Relaxed surfaces of Cs2CdMgBr6 (Fm-3m)

Miller indices refer to the conventional cell with roughly a = 10.8 Å. A slab's termination, or an adsorbate's site, needn't be the most stable one. Unless it was free, the lattice is the bulk crystal's, which may come from another functional.

A (210) slab (30 Br, 5 Cd, 10 Cs and 5 Mg atoms), relaxed in r2SCAN+rVV10 with the first 14 atoms held:
50
Lattice="10.8389 0 0 -5.4195 12.1183 0 0 0 28.5382" pbc="T T F"
Br 5.419 4.807 13.037
Br 0 4.887 13.077
Cs -2.71 10.906 13.057
Cs 2.71 10.906 13.057
Br 5.419 1.232 14.229
Br 0 1.192 14.309
Br -2.665 7.271 14.269
Mg 0 7.271 14.269
Br 2.665 7.271 14.269
Cd 5.419 7.271 14.269
Cs 2.71 3.635 15.481
Cs 8.129 3.635 15.481
Br 0 9.655 15.461
Br 5.419 9.735 15.501
Br 0.101 7.375 8.098
Cs 8.201 1.194 8.465
Br 3.277 9.573 8.591
Br -3.131 9.266 8.751
Br -0.102 3.568 9.422
Cd -0.4 9.449 9.403
Br 5.558 3.587 9.451
Mg 5.454 9.771 9.668
Br -0.056 11.867 10.173
Cs 2.612 5.872 10.457
Cs -2.615 5.908 10.621
Br -5.368 12.019 10.706
Mg 5.41 2.527 11.749
Br 5.362 8.256 11.683
Cd 0.048 2.464 11.802
Br 8.032 2.244 11.934
Br 2.817 2.329 11.891
Br 0.027 8.46 11.915
Br 2.602 0.094 16.647
Br 8.226 0.18 16.604
Br -0.027 6.082 16.623
Cd -0.048 12.077 16.736
Mg 5.429 12.015 16.789
Br 5.477 6.286 16.855
Br 5.368 2.523 17.832
Cs 2.615 8.634 17.917
Cs -2.612 8.67 18.081
Br 0.056 2.674 18.365
Mg 5.385 4.771 18.87
Cd 0.4 5.093 19.135
Br 0.102 10.974 19.116
Br 5.281 10.954 19.087
Br 3.131 5.276 19.787
Br 7.562 4.969 19.947
Cs 8.058 1.23 20.073
Br -0.101 7.167 20.44

A (210) slab (30 Br, 5 Cd, 10 Cs and 5 Mg atoms), relaxed in r2SCAN+rVV10 with the first 20 atoms held:
50
Lattice="10.8389 0 0 -5.4195 12.1183 0 0 0 29.6502" pbc="T T F"
Br 0 1.232 12.957
Br 5.419 1.192 13.037
Br -2.754 7.271 12.997
Cd 0 7.271 12.997
Br 2.754 7.271 12.997
Mg 5.419 7.271 12.997
Cs 2.71 3.635 14.209
Cs 8.129 3.635 14.209
Br 0 9.735 14.229
Br 5.419 9.655 14.189
Cd 0 0 15.421
Br 2.754 0 15.421
Mg 5.419 0 15.421
Br 8.085 0 15.421
Br 5.419 6.079 15.381
Br 0 6.039 15.461
Br 5.419 2.384 16.613
Cs -2.71 8.483 16.633
Cs 2.71 8.483 16.633
Br 0 2.464 16.653
Br 0 4.011 8.133
Br 0 0.13 9.439
Cs -2.595 6.054 9.598
Cs 2.595 6.054 9.598
Br 3.043 2.264 9.85
Br 7.796 2.264 9.85
Mg 0 2.496 10.119
Br 5.419 8.334 10.608
Br 0 8.447 10.571
Cd 5.419 2.47 10.721
Cs -2.885 10.883 11.749
Cs 2.885 10.883 11.749
Br 0 4.592 11.789
Br 5.419 4.883 11.827
Cd 5.419 4.98 17.805
Br 5.419 10.754 17.838
Br 0 11.06 17.857
Mg 0 4.646 18.142
Br 2.832 4.726 18.051
Br 8.007 4.726 18.051
Br 0 7.122 18.809
Cs 2.49 1.123 19.144
Cs 8.349 1.123 19.144
Br 5.419 7.309 19.47
Cd 0 9.421 20.044
Mg 5.419 9.717 20.193
Br 0 3.45 20.293
Br -2.438 9.843 20.694
Br 2.438 9.843 20.694
Br 5.419 11.709 21.563

A (211) slab (30 Br, 5 Cd, 10 Cs and 5 Mg atoms), relaxed in r2SCAN+rVV10 with the first 14 atoms held:
50
Lattice="7.6643 0 0 0 18.7735 0 0 0 27.4789" pbc="T T F"
Br 1.948 4.668 12.615
Br 5.717 4.668 12.615
Br 1.884 14.106 12.651
Br 5.78 14.106 12.651
Cs 0 1.564 13.739
Br 3.832 1.59 13.703
Cd 0 6.258 13.739
Cs 0 10.951 13.739
Mg 0 15.645 13.739
Br 3.832 10.925 13.776
Br 1.884 17.183 14.827
Br 5.78 17.183 14.827
Br 1.948 7.848 14.864
Br 5.717 7.848 14.864
Br 7.616 17.365 7.489
Br 7.595 8.053 7.61
Cs 7.661 4.788 9.291
Cs 0.008 14.131 9.345
Br 3.831 4.85 9.378
Br 3.836 14.241 9.371
Cd 7.661 0.079 9.473
Mg 0.012 9.444 9.553
Br 1.986 10.866 10.133
Br 5.771 10.91 10.241
Br 1.981 1.59 10.281
Br 5.689 1.599 10.311
Mg 3.828 3.275 11.348
Cd 3.826 12.577 11.413
Br 0.025 7.789 11.484
Cs 3.849 7.824 11.575
Br 0.009 17.133 11.552
Cs 3.84 17.214 11.608
Cs 3.849 4.692 15.904
Cs 3.84 14.075 15.871
Br 0.009 14.156 15.927
Br 0.025 4.727 15.995
Mg 3.828 9.241 16.131
Cd 3.826 18.712 16.066
Br 5.771 1.606 17.238
Br 1.981 10.925 17.198
Br 5.689 10.917 17.168
Br 1.986 1.65 17.346
Mg 0.012 3.072 17.926
Cd 7.661 12.436 18.006
Br 3.831 7.665 18.101
Br 3.836 17.048 18.108
Cs 0.008 17.158 18.133
Cs 7.661 7.728 18.188
Br 7.595 4.463 19.869
Br 7.616 13.924 19.99

A (100) slab (18 Br, 3 Cd, 6 Cs and 3 Mg atoms), relaxed in r2SCAN+rVV10 with the first 10 atoms held:
30
Lattice="7.6643 0 0 0 7.6643 0 0 0 29.9733" pbc="T T F"
Br 3.832 3.832 13.609
Br 0 0 13.699
Cs 3.832 0 13.654
Cs 0 3.832 13.654
Mg 0 0 16.364
Br 1.884 1.884 16.364
Br 5.78 1.884 16.364
Cd 3.832 3.832 16.364
Br 1.884 5.78 16.364
Br 5.78 5.78 16.364
Br 0 0 8.167
Br 3.832 3.832 8.252
Cs 3.832 0 8.54
Cs 0 3.832 8.54
Cd 0 0 10.869
Mg 3.832 3.832 10.863
Br 1.95 1.95 11.009
Br 5.714 1.95 11.009
Br 1.95 5.714 11.009
Br 5.714 5.714 11.009
Br 0 0 19.025
Br 3.832 3.832 19.123
Cs 3.832 0 19.225
Cs 0 3.832 19.225
Cd 0 0 21.713
Mg 3.832 3.832 21.674
Br 1.945 1.945 21.968
Br 5.719 1.945 21.968
Br 1.945 5.719 21.968
Br 5.719 5.719 21.968

A (110) slab (18 Br, 3 Cd, 6 Cs and 3 Mg atoms), relaxed in r2SCAN+rVV10:
30
Lattice="7.6643 0 0 0 10.8389 0 0 0 27.9395" pbc="T T F"
Br 2.046 0 8.258
Br 5.618 0 8.258
Br 0 3.139 9.546
Br 0 7.7 9.546
Cd 0 0 9.766
Cs 3.832 2.461 10.086
Cs 3.832 8.378 10.086
Mg 0 5.419 10.432
Br 1.978 5.419 11.978
Br 5.687 5.419 11.978
Br 1.879 0 12.087
Br 5.786 0 12.087
Mg 3.832 0 13.97
Cs 0 2.598 13.97
Br 3.832 2.682 13.97
Cd 3.832 5.419 13.97
Cs 0 8.241 13.97
Br 3.832 8.157 13.97
Br 1.879 0 15.853
Br 5.786 0 15.853
Br 1.978 5.419 15.962
Br 5.687 5.419 15.962
Mg 0 5.419 17.508
Cs 3.832 2.461 17.854
Cs 3.832 8.378 17.854
Cd 0 0 18.173
Br 0 3.139 18.393
Br 0 7.7 18.393
Br 2.046 0 19.682
Br 5.618 0 19.682
